Relaxed point defects in PtTi15O32 (Fmmm)

Each is one defect in a periodic cell, named by the atoms that it adds and removes. Nearby atoms may have rearranged, and its site needn't be the most stable one. Unless it was free, the lattice is the bulk crystal's, which may come from another functional.

One O vacancy (O63Pt2Ti30), relaxed in r2SCAN:
95
Lattice="6.4966 6.5125 0 0 13.025 0 12.9931 13.025 11.8479" pbc="T T T"
O 1.269 3.247 0.024
O 1.981 6.522 0.003
O 4.508 6.557 0.044
O 5.227 9.76 0.024
O 4.516 13.035 0.003
O 1.989 13.069 0.044
Pt 6.497 6.634 0.173
Ti 6.497 10.008 1.448
O 3.238 4.546 1.494
Ti 3.235 6.516 1.501
O 3.21 8.518 1.473
O 3.258 11.058 1.494
O 6.497 11.798 1.478
Ti 3.262 13.028 1.501
O 6.497 14.313 1.476
O 3.287 15.03 1.473
Ti 6.497 16.312 1.469
O 6.497 18.27 1.59
O 5.245 9.694 2.899
O 7.748 9.694 2.899
O 4.54 6.577 2.952
O 4.518 13.048 2.978
O 8.476 13.048 2.978
Ti 6.497 13.076 2.992
Ti 3.286 16.299 2.954
O 5.227 16.278 2.967
O 7.766 16.278 2.967
Ti 9.707 16.299 2.954
O 8.454 19.602 2.952
Ti 6.497 19.421 3.089
Ti 6.497 9.695 4.384
O 9.747 11.053 4.424
O 6.497 11.708 4.355
O 6.497 14.321 4.414
O 9.756 15.026 4.447
O 9.743 17.565 4.424
O 6.497 18.248 4.449
O 9.734 21.539 4.447
O 6.497 7.776 4.464
Ti 9.765 13.086 4.456
Ti 6.497 16.263 4.478
Ti 9.724 19.599 4.456
O 7.761 9.787 5.906
Ti 9.712 9.831 5.917
Pt 6.497 13.002 5.913
O 8.484 13.024 5.921
O 11.006 13.028 5.925
O 7.764 16.27 5.911
Ti 9.777 16.344 5.917
O 11.729 16.3 5.906
O 8.484 19.54 5.925
O 11.006 19.536 5.921
O 11.726 22.782 5.911
Ti 12.993 13.061 6.04
O 9.755 11.048 7.408
Ti 9.738 13.059 7.445
O 12.993 14.309 7.399
O 9.769 15.019 7.391
Ti 12.993 16.279 7.382
O 9.735 17.561 7.408
O 12.993 18.235 7.439
Ti 9.752 19.572 7.445
O 12.993 20.804 7.437
O 9.721 21.532 7.391
Ti 12.993 22.768 7.402
O 12.993 24.775 7.385
O 11.708 22.727 8.849
O 14.278 22.727 8.849
O 11.013 13.053 8.896
O 11.731 16.284 8.883
O 14.255 16.284 8.883
O 11.006 19.542 8.893
Ti 12.993 19.493 8.905
O 14.98 19.542 8.893
Ti 9.783 22.78 8.878
Ti 16.203 22.78 8.878
O 14.973 26.078 8.896
Ti 12.993 26.023 8.973
O 12.993 24.632 10.105
Ti 12.993 16.249 10.322
O 12.993 14.335 10.389
O 16.255 17.564 10.366
O 12.993 18.28 10.388
Ti 16.271 19.512 10.399
O 12.993 20.803 10.35
O 16.242 21.537 10.377
Ti 12.993 22.829 10.381
O 16.228 24.077 10.366
Ti 16.212 26.025 10.399
O 16.241 28.049 10.377
Ti 16.215 16.26 11.846
Ti 12.993 19.643 11.799
O 14.252 22.826 11.846
Ti 16.268 22.772 11.846
O 18.231 29.339 11.846
